Relaxed point defects in MnPd4 (I4/m)

Each is one defect in a periodic cell, named by the atoms that it adds and removes. Nearby atoms may have rearranged, and its site needn't be the most stable one. Unless it was free, the lattice is the bulk crystal's, which may come from another functional.

One Mn vacancy (Mn11Pd48, net moment 6.7 μB), relaxed in r2SCAN:
59
Lattice="6.1554 -6.1554 3.9322 6.1554 6.1554 3.9322 -6.1554 0 7.8644" pbc="T T T"
Mn 3.078 -3.078 1.966
Pd 1.823 0.638 1.952
Mn 3.078 3.078 1.966
Pd 4.909 -2.46 3.93
Pd 2.446 -1.216 3.928
Mn -0.008 0.002 3.933
Mn 6.155 0 3.932
Pd 3.701 1.259 3.925
Pd 1.226 2.446 3.926
Pd 4.944 3.74 3.931
Pd 5.513 -4.331 5.887
Mn 3.076 -3.078 5.894
Pd 6.778 -1.853 5.893
Pd 0.627 -1.841 5.901
Pd -1.851 -0.63 5.909
Pd 4.312 -0.622 5.893
Pd 1.839 0.636 5.904
Pd 8.007 0.62 5.898
Pd -0.633 1.843 5.904
Pd 5.533 1.851 5.889
Mn 3.084 3.082 5.895
Pd 6.791 4.331 5.886
Pd 4.328 5.521 5.886
Pd 3.696 -4.923 7.867
Pd 1.225 -3.706 7.87
Pd -1.254 -2.457 7.874
Pd 4.916 -2.461 7.856
Pd -3.735 -1.215 7.868
Pd 2.45 -1.238 7.865
Pd 8.616 -1.243 7.86
Mn -0.003 0 7.873
Mn 6.158 0 7.856
Pd -2.461 1.243 7.869
Pd 3.705 1.238 7.864
Pd 9.891 1.215 7.861
Pd 1.239 2.461 7.873
Pd 7.41 2.457 7.855
Pd 4.93 3.706 7.859
Pd 2.459 4.923 7.862
Pd 1.828 -5.521 9.843
Pd -0.636 -4.331 9.843
Mn 3.071 -3.082 9.834
Pd 0.622 -1.851 9.839
Pd 6.788 -1.843 9.824
Pd -1.852 -0.62 9.831
Pd 4.316 -0.636 9.825
Pd 1.844 0.622 9.836
Pd 8.006 0.63 9.819
Pd 5.528 1.841 9.828
Pd -0.622 1.853 9.836
Mn 3.079 3.078 9.835
Pd 0.643 4.331 9.842
Pd 1.212 -3.74 11.798
Pd 4.929 -2.446 11.803
Pd 2.454 -1.259 11.803
Mn 6.164 -0.002 11.796
Pd 3.709 1.216 11.801
Pd 1.246 2.46 11.798
Pd 4.333 -0.638 13.777

One Pd vacancy (Mn12Pd47, net moment 0.3 μB), relaxed in r2SCAN:
59
Lattice="6.1554 -6.1554 3.9322 6.1554 6.1554 3.9322 -6.1554 0 7.8644" pbc="T T T"
Pd 1.837 0.654 1.935
Pd 4.954 -2.465 3.929
Pd 2.455 -1.238 3.93
Mn 0.007 0 3.93
Mn 6.153 -0.003 3.931
Pd 3.693 1.245 3.929
Pd 1.227 2.449 3.924
Pd 4.921 3.712 3.929
Pd 5.555 -4.306 5.867
Mn 3.08 -3.075 5.887
Pd 6.789 -1.875 5.868
Pd 0.624 -1.844 5.901
Pd -1.843 -0.621 5.901
Pd 4.314 -0.629 5.891
Pd 1.835 0.626 5.902
Pd 7.993 0.613 5.888
Pd -0.635 1.844 5.906
Pd 5.529 1.841 5.893
Mn 3.076 3.084 5.902
Pd 6.784 4.326 5.889
Pd 4.322 5.543 5.892
Mn 6.157 -0.015 7.85
Pd 3.704 -4.914 7.861
Pd 1.235 -3.708 7.874
Pd -1.233 -2.46 7.873
Pd 4.918 -2.456 7.857
Pd -3.697 -1.221 7.867
Pd 2.448 -1.243 7.87
Pd 8.605 -1.241 7.856
Mn -0.015 -0.004 7.881
Pd 3.703 1.23 7.865
Pd 9.866 1.24 7.857
Pd -2.487 1.259 7.87
Pd 7.391 2.45 7.855
Pd 1.235 2.451 7.873
Pd 4.924 3.704 7.86
Pd 2.456 4.921 7.863
Mn -3.071 -3.08 9.833
Pd 6.776 -1.842 9.832
Pd -1.842 -0.624 9.838
Pd 4.307 -0.634 9.838
Pd 1.835 0.613 9.84
Pd 8 0.624 9.824
Pd -0.632 1.848 9.833
Pd 5.533 1.835 9.827
Mn 3.082 3.074 9.83
Pd 0.629 4.327 9.836
Pd 1.845 -5.504 9.859
Pd -0.592 -4.31 9.862
Mn 3.056 -3.089 9.853
Pd 0.637 -1.875 9.86
Mn 0.029 -6.106 11.794
Pd 4.909 -2.455 11.803
Pd 2.436 -1.282 11.8
Mn 6.162 0.002 11.799
Pd 3.708 1.231 11.802
Pd 1.241 2.455 11.796
Mn 3.055 -3.084 13.745
Pd 4.316 -0.62 13.76
